Relaxed structures: Fm-3m NaBr(110) on Immm CsS(101)

3 cells of NaBr(110) on 2 of CsS(101), with [1-1-2] along [010]; the film is strained by +1.6% and +0.6% in the plane and −0.7% along its normal. The learned potential PET-MAD placed the film on the substrate, for up to three pairs of terminations. DFT then relaxed up to 6 Å on each side of the interface, with the rest of the substrate held and the rest of the film rigid, and the same atoms of each slab alone.

The interface (27 Br, 20 Cs, 27 Na and 20 S atoms), relaxed in r2SCAN+rVV10:
94
Lattice="4.2618 5.9651 0 -8.349 5.9651 0 0 0 51.2" pbc="T T F"
Cs -6.675 4.771 6.66
Cs -0.369 4.771 6.66
S 1.467 2.15 7.779
S -3.601 3.867 7.764
S 2.705 3.867 7.764
S -0.577 8.115 7.779
Cs -1.696 1.216 8.932
Cs -3.74 7.181 8.932
Cs -4.605 3.295 11.027
Cs 1.7 3.295 11.027
S -1.478 2.35 12.21
S -4.746 6.602 12.21
S 1.559 6.602 12.21
S -3.522 8.315 12.21
Cs -7.921 5.659 13.386
Cs -1.615 5.659 13.386
Cs -2.521 1.801 15.479
Cs -4.564 7.766 15.479
S 0.61 0.858 16.654
S -2.658 5.11 16.654
S 3.648 5.11 16.654
S -1.434 6.823 16.654
Cs -5.832 4.167 17.829
Cs 0.473 4.167 17.829
Cs -0.432 0.309 19.922
Cs -2.476 6.274 19.922
S -0.569 3.618 21.098
S -5.651 5.331 21.098
S 0.655 5.331 21.098
S -2.613 9.583 21.098
Cs -3.675 2.664 21.932
Cs -5.814 8.64 22.089
Cs -0.124 4.523 24.51
Cs -2.251 10.546 24.536
Cs -3.284 6.909 24.604
S -0.147 7.824 25.037
S -3.389 3.675 25.257
S -5.356 9.602 25.332
S -6.355 7.77 25.456
Cs -1.263 1.043 25.762
Na 0.195 8.537 27.836
Br -0.649 3.563 28.012
Na 2.161 4.142 28.026
Br -2.513 7.423 27.99
Na -5.233 6.588 28.073
Br -3.508 11.338 28.145
Br 1.289 6.511 29.768
Na -1.562 5.465 29.931
Na -0.189 1.507 30.032
Br -4.381 4.448 29.994
Na -2.912 9.373 30.112
Br -5.725 8.411 30.202
Na 0.609 8.419 32.042
Br -0.876 3.486 32.103
Na 1.916 4.513 32.094
Na -5.03 6.398 32.147
Br -2.188 7.407 32.116
Br -3.614 11.418 32.137
Na -0.182 1.471 34.178
Br -4.356 4.454 34.178
Na -1.544 5.448 34.178
Br 1.268 6.442 34.178
Br -5.718 8.43 34.178
Na -2.906 9.425 34.178
Br -0.863 3.459 36.246
Na 1.949 4.454 36.246
Na -5.037 6.442 36.246
Br -2.225 7.436 36.246
Na 0.587 8.43 36.246
Br -3.588 11.413 36.246
Na -0.182 1.471 38.314
Br -4.356 4.454 38.314
Na -1.544 5.448 38.314
Br 1.268 6.442 38.314
Br -5.718 8.43 38.314
Na -2.906 9.425 38.314
Br -0.86 3.458 40.397
Na 1.948 4.455 40.352
Na -5.039 6.443 40.352
Br -2.223 7.435 40.397
Na 0.585 8.431 40.352
Br -3.585 11.412 40.397
Br -4.351 4.456 42.422
Br 1.273 6.444 42.422
Br -5.714 8.433 42.422
Na -0.171 1.474 42.547
Na -1.534 5.451 42.547
Na -2.896 9.428 42.547
Na 1.959 4.458 44.329
Na -5.028 6.447 44.329
Na 0.596 8.435 44.329
Br -0.854 3.459 44.548
Br -2.216 7.436 44.548
Br -3.579 11.412 44.548

The strained slab of Fm-3m NaBr(110) alone (27 Br and 27 Na atoms), relaxed in r2SCAN+rVV10:
54
Lattice="4.2618 5.9651 0 -8.349 5.9651 0 0 0 30.24" pbc="T T F"
Br -0.854 3.454 6.819
Br -2.217 7.431 6.819
Br -3.579 11.408 6.819
Na 1.956 4.454 7.035
Na -5.031 6.443 7.035
Na 0.594 8.431 7.035
Na -0.175 1.468 8.819
Na -1.537 5.445 8.819
Na -2.899 9.422 8.819
Br -4.352 4.453 8.944
Br 1.272 6.441 8.944
Br -5.714 8.43 8.944
Br -0.858 3.456 10.971
Na 1.953 4.453 11.011
Na -5.033 6.441 11.011
Br -2.221 7.433 10.971
Na 0.591 8.429 11.011
Br -3.583 11.41 10.971
Na -0.178 1.469 13.051
Br -4.352 4.452 13.051
Na -1.54 5.446 13.051
Br 1.272 6.44 13.051
Br -5.715 8.428 13.051
Na -2.903 9.422 13.051
Br -0.859 3.457 15.119
Na 1.953 4.451 15.119
Na -5.034 6.44 15.119
Br -2.221 7.434 15.119
Na 0.591 8.428 15.119
Br -3.584 11.411 15.119
Na -0.178 1.469 17.187
Br -4.352 4.452 17.187
Na -1.54 5.446 17.187
Br 1.272 6.44 17.187
Br -5.715 8.428 17.187
Na -2.903 9.422 17.187
Na 1.951 4.453 19.225
Na -5.035 6.441 19.225
Na 0.589 8.429 19.225
Br -0.857 3.456 19.27
Br -2.219 7.433 19.27
Br -3.582 11.41 19.27
Br -4.348 4.454 21.294
Br 1.276 6.442 21.294
Br -5.71 8.431 21.294
Na -0.168 1.472 21.42
Na -1.53 5.449 21.42
Na -2.892 9.425 21.42
Na 1.962 4.456 23.202
Na -5.024 6.444 23.202
Na 0.6 8.433 23.202
Br -0.85 3.457 23.421
Br -2.212 7.433 23.421
Br -3.575 11.41 23.421
